Relaxed surfaces of HfLa4N5 (R-3m)

Miller indices refer to the conventional cell with roughly a = 3.6 Å, c = 45.3 Å. A slab's termination, or an adsorbate's site, needn't be the most stable one. Unless it was free, the lattice is the bulk crystal's, which may come from another functional.

A (10-17) slab (8 Hf, 32 La and 40 N atoms), relaxed in r2SCAN with the first 30 atoms held:
80
Lattice="7.1496 0 0 -1.7874 16.8143 0 0 0 26.8224" pbc="T T F"
N 0 6.605 11.534
N 3.575 6.605 11.534
La 1.787 8.551 11.751
La 5.362 8.551 11.751
N 0 10.402 12.013
N 3.575 10.402 12.013
La 1.787 12.253 12.276
La 5.362 12.253 12.276
N 0 14.2 12.492
N 3.575 14.2 12.492
La 1.787 15.956 12.799
La 5.362 15.956 12.799
N 1.787 1.19 12.968
N 5.362 1.19 12.968
Hf 0 2.66 13.411
Hf 3.575 2.66 13.411
N 1.787 4.13 13.855
N 5.362 4.13 13.855
La 0 6.178 14.023
La 3.575 6.178 14.023
N 1.787 7.935 14.33
N 5.362 7.935 14.33
La 0 9.881 14.547
La 3.575 9.881 14.547
N 1.787 11.732 14.809
N 5.362 11.732 14.809
La 0 13.583 15.071
La 3.575 13.583 15.071
N 1.787 15.53 15.288
N 5.362 15.53 15.288
La -0.001 3.827 8.116
La 3.576 3.241 8.403
Hf -0.003 0.598 8.486
N 1.506 1.895 8.698
N 5.635 1.892 8.699
N 1.835 5.227 8.768
N 5.301 5.207 8.765
La 3.574 7.036 8.862
La 0.002 7.265 8.879
N 1.761 8.891 9.295
N 5.388 8.922 9.299
La 3.58 10.747 9.453
La -0.003 10.82 9.459
N 5.367 12.705 9.83
N 1.782 12.765 9.773
La 0.003 14.428 9.925
La 3.581 14.397 9.911
N 7.148 0.004 10.382
N 3.569 0.042 10.577
Hf 1.925 1.396 10.813
Hf 5.214 1.39 10.812
N 3.574 2.875 10.976
La 1.761 4.856 11.197
La 5.389 4.854 11.197
N 0.004 3.051 11.373
N 3.571 2.269 15.449
La 1.814 0.464 15.625
La 5.336 0.466 15.625
N 0.001 2.445 15.846
Hf 1.65 3.924 16.009
Hf 5.51 3.931 16.011
N 0.005 5.278 16.246
N 3.577 5.317 16.441
La 1.784 7.707 16.897
La 5.356 7.738 16.911
N 0.006 9.37 17.049
N 3.57 9.429 16.992
La 1.791 11.315 17.363
La 5.357 11.387 17.369
N 0.026 13.244 17.527
N 3.548 13.212 17.524
La 1.786 14.869 17.944
La 5.363 15.099 17.96
N 1.74 0.093 18.054
N 5.424 0.113 18.057
N 2.069 3.425 18.125
N 5.089 3.428 18.123
Hf 3.578 4.722 18.336
La -0.001 2.079 18.42
La 3.576 1.493 18.706

A (10-17) slab (4 Hf, 16 La and 20 N atoms), relaxed in r2SCAN with the first 15 atoms held:
40
Lattice="3.5748 0 0 -1.7874 16.8143 0 0 0 26.6539" pbc="T T F"
N 1.787 6.412 11.402
La 0 8.263 11.664
N 1.787 10.21 11.88
La 0 11.966 12.187
N 1.787 14.014 12.356
Hf 0 15.484 12.799
N 0 0.14 13.243
La 1.787 2.188 13.411
N 0 3.945 13.718
La 1.787 5.891 13.935
N 0 7.742 14.197
La 1.787 9.593 14.459
N 0 11.54 14.676
La 1.787 13.296 14.983
N 0 15.344 15.152
La 0 16.3 7.861
N 0 1.047 8.096
La 1.787 3.098 8.307
N 0 5.013 8.689
La 1.787 6.759 8.838
N 0 8.879 9.239
La 1.787 10.521 9.339
N 0 12.87 9.918
Hf 1.787 14.17 10.282
La 0 0.794 10.616
N 1.787 2.703 10.631
N 0 15.752 10.596
La 0 4.51 11.121
Hf 1.787 16.724 15.411
N 1.787 1.471 15.795
La 0 3.816 16.375
N 1.787 5.651 16.389
La 0 7.4 16.812
N 1.787 9.316 16.876
La 0 11.053 17.325
N 1.787 12.909 17.359
N 1.787 16.368 17.584
Hf 1.787 1.265 17.822
La 0 14.703 17.767
N 0 2.302 18.145

A (1 0 -1 10) slab (4 Hf, 16 La and 20 N atoms), relaxed in r2SCAN with the first 20 atoms held:
40
Lattice="3.5748 0 0 0 18.3584 0 0 0 23.75" pbc="T T F"
N 1.787 13.358 10.38
N 1.787 9.525 10.49
La 0 11.308 10.526
La 0 3.83 10.617
N 1.787 5.699 10.595
La 0 7.568 10.572
Hf 0 14.878 10.595
La 0 0.09 10.664
N 1.787 1.873 10.7
N 1.787 16.398 10.809
N 0 15.098 12.941
La 1.787 9.308 13.133
N 0 11.265 13.05
La 1.787 13.048 13.086
La 1.787 1.83 13.224
La 1.787 5.57 13.178
N 0 7.439 13.155
Hf 1.787 16.618 13.155
N 0 3.613 13.26
N 0 18.139 13.37
La 1.787 5.685 8.02
N 0 7.789 8.045
La 1.787 9.441 7.975
La 1.787 1.982 8.057
N 0 3.873 8.126
N 0 11.934 8.126
La 1.787 16.669 8.134
N 0 0.089 8.207
Hf 1.787 13.219 8.358
N 0 14.849 8.431
N 1.787 16.647 15.319
Hf 0 18.277 15.392
N 1.787 13.049 15.544
N 1.787 1.204 15.624
N 1.787 9.265 15.624
La 0 14.828 15.616
N 1.787 5.349 15.705
La 0 7.453 15.73
La 0 11.155 15.693
La 0 3.697 15.775

A (10-14) slab (4 Hf, 16 La and 20 N atoms), relaxed in r2SCAN:
40
Lattice="3.5748 0 0 0 15.7346 0 0 0 28.2851" pbc="T T F"
N 0 8.932 8.095
La 1.787 10.269 8.164
La 0 3.78 8.925
N 1.787 5.144 9.492
N 0 12.126 9.547
La 0 7.355 9.719
Hf 1.787 13.235 10.222
N 0 14.738 10.726
La 1.787 0.811 10.839
N 1.787 8.911 10.759
N 0 2.657 11.034
La 0 10.543 11.421
La 1.787 4.522 11.978
N 1.787 12.639 12.164
N 0 6.166 12.695
Hf 0 14.156 12.806
La 1.787 7.918 13.153
N 1.787 15.514 13.303
La 0 1.792 13.834
N 0 9.878 13.924
N 1.787 3.42 14.362
La 1.787 11.506 14.451
N 0 13.519 14.983
La 0 5.38 15.132
Hf 1.787 14.877 15.479
N 1.787 7.132 15.59
N 0 0.66 16.121
La 0 8.776 16.307
La 1.787 2.755 16.864
N 1.787 10.641 17.251
La 0 12.487 17.446
N 0 4.388 17.526
N 1.787 14.295 17.559
Hf 0 0.064 18.063
La 1.787 5.943 18.566
N 1.787 1.172 18.738
N 0 8.154 18.793
La 1.787 9.518 19.36
La 0 3.029 20.121
N 1.787 4.366 20.19
